Relaxed surfaces of Ni2Pt3Pd4 (I4mm)

Miller indices refer to the conventional cell with roughly a = 2.7 Å, c = 34.2 Å. A slab's termination, or an adsorbate's site, needn't be the most stable one. Unless it was free, the lattice is the bulk crystal's, which may come from another functional.

A (001) slab (2 Ni, 4 Pd and 3 Pt atoms, net moment 4.3 μB), relaxed in r2SCAN with the first 3 atoms held:
9
Lattice="2.7388 0 0 0 2.7388 0 0 0 29.2669" pbc="T T F"
Pd 1.369 1.369 12.593
Pd 0 0 14.607
Pt 1.369 1.369 16.636
Pd 0 0 7.161
Ni 1.369 1.369 8.857
Pt 0 0 10.566
Ni 0 0 18.366
Pt 1.369 1.369 20.088
Pd 0 0 22.087

A (001) slab (2 Ni, 4 Pd and 3 Pt atoms, net moment 4.1 μB), relaxed in r2SCAN with the first 3 atoms held:
9
Lattice="2.7388 0 0 0 2.7388 0 0 0 29.2778" pbc="T T F"
Pt 1.369 1.369 12.627
Pd 0 0 14.66
Pd 1.369 1.369 16.685
Pd 0 0 7.176
Pt 1.369 1.369 9.176
Ni 0 0 10.897
Ni 0 0 18.405
Pt 1.369 1.369 20.102
Pd 0 0 22.101

A (109) slab (10 Ni, 20 Pd and 15 Pt atoms, net moment 22.3 μB), relaxed in r2SCAN with the first 9 atoms held:
45
Lattice="2.7388 0 0 -1.3694 21.0073 0 0 0 23.3878" pbc="T T F"
Pt 0 2.648 11.623
Pt 0 11.92 11.576
Ni 1.369 0.444 11.717
Pd 1.369 5.098 11.707
Ni 1.369 9.736 11.685
Pd 1.369 14.367 11.658
Pd 0 16.801 11.73
Pd 0 7.541 11.786
Pt 1.369 19.248 11.812
Pt 0 5.815 7.237
Pt 0 15.135 7.204
Pd 1.369 17.555 7.193
Ni 1.369 3.62 7.299
Pd 1.369 8.253 7.265
Pd 0 10.744 7.341
Ni 1.369 12.949 7.277
Pd 0 20.026 7.279
Pt 0 1.45 7.382
Pt 0 4.248 9.445
Pt 0 13.536 9.405
Ni 1.369 2.02 9.496
Pd 1.369 6.695 9.505
Ni 1.369 11.314 9.45
Pd 1.369 15.997 9.464
Pd 0 18.395 9.491
Pd 0 9.11 9.558
Pt 1.369 20.803 9.602
Pt 0 1.078 13.828
Pt 0 10.367 13.789
Pd 1.369 3.494 13.939
Ni 1.369 8.143 13.912
Pd 1.369 12.777 13.898
Pd 0 15.176 13.925
Ni 0 19.863 13.937
Pd 0 5.914 13.977
Pt 1.369 17.635 13.987
Pt 0 8.713 16.011
Pt 1.369 20.412 16.05
Pd 1.369 1.839 16.141
Ni 1.369 6.565 16.089
Pd 1.369 11.149 16.107
Ni 0 18.246 16.131
Pd 0 4.345 16.207
Pd 0 13.622 16.197
Pt 1.369 16.039 16.184

A (107) slab (10 Ni, 20 Pd and 15 Pt atoms, net moment 22.4 μB), relaxed in r2SCAN with the first 17 atoms held:
45
Lattice="2.7388 0 0 -1.3694 19.5268 0 0 0 25.8612" pbc="T T F"
Pd 1.369 0.277 10.806
Pd 1.369 17.377 11.01
Pt 0 14.936 11.206
Ni 1.369 12.779 11.563
Pd 0 10.61 11.912
Pd 1.369 8.173 12.111
Pt 0 5.73 12.306
Ni 1.369 3.551 12.65
Pt 0 1.373 12.995
Pd 0 18.459 13.192
Pd 1.369 16.033 13.396
Pt 0 13.592 13.593
Ni 1.369 11.435 13.949
Pd 0 9.265 14.298
Pd 1.369 6.829 14.497
Pt 0 4.385 14.692
Ni 1.369 2.206 15.036
Pd 0 13.229 7.234
Pd 1.369 10.778 7.357
Pt 0 8.391 7.601
Ni 1.37 6.207 7.895
Pt 0 4.061 8.227
Pd 1.37 1.632 8.406
Pd 1.37 18.707 8.608
Pt 0 16.324 8.823
Ni 1.369 14.156 9.169
Pd 0 11.935 9.55
Pd 1.37 9.512 9.764
Pt 0.001 7.065 9.955
Ni 1.37 4.866 10.262
Pt 0 2.677 10.625
Pt 0 0.015 15.344
Pd 0 17.104 15.56
Pd 1.369 14.724 15.785
Pt 0 12.308 15.942
Ni 1.369 10.078 16.34
Pd 0 7.777 16.713
Pd 1.369 5.384 16.909
Pt 0.001 2.979 17.083
Ni 1.37 0.847 17.415
Pt 1.37 18.209 17.712
Pd 0.001 15.827 17.988
Pd 1.37 13.405 18.17
Pt 0.001 11.025 18.347
Ni 1.37 8.93 18.482

A (105) slab (10 Ni, 20 Pd and 15 Pt atoms, net moment 22.6 μB), relaxed in r2SCAN with the first 16 atoms held:
45
Lattice="2.7388 0 0 -1.3694 18.3382 0 0 0 26.6208" pbc="T T F"
Pt 0 17.336 11.224
Ni 1.369 7.258 11.596
Ni 1.369 15.244 11.858
Pt 0 5.143 12.222
Pd 0 13.138 12.487
Pd 1.369 2.749 12.734
Pd 1.369 10.748 13.001
Pd 0 0.37 13.253
Pt 0 8.351 13.513
Pt 0 16.314 13.765
Ni 1.369 6.235 14.137
Ni 1.369 14.221 14.399
Pt 0 4.121 14.762
Pd 0 12.116 15.028
Pd 1.369 1.727 15.275
Pd 1.369 9.726 15.542
Pt 0 7.104 7.278
Pd 0 15.142 7.504
Pd 1.369 4.733 7.652
Pd 1.369 12.734 7.938
Pd 0 2.379 8.152
Pt 0 10.418 8.449
Pt 1.369 0.048 8.689
Ni 1.369 8.3 9.055
Ni 1.369 16.284 9.316
Pt 0 6.12 9.733
Pd 0 14.138 9.972
Pd 1.369 3.737 10.204
Pd 1.369 11.761 10.489
Pd 0 1.39 10.719
Pt 0 9.357 10.976
Pd 1.369 17.715 15.792
Pt 0 7.354 16.017
Pt 0 15.34 16.265
Ni 1.369 5.188 16.681
Ni 1.369 13.191 16.942
Pt 0 2.954 17.348
Pd 0 10.98 17.602
Pd 1.369 0.667 17.859
Pd 1.369 8.658 18.106
Pd 1.369 16.667 18.339
Pt 0 6.343 18.575
Pt 0 14.344 18.824
Ni 1.369 4.282 18.977
Ni 1.369 12.296 19.247
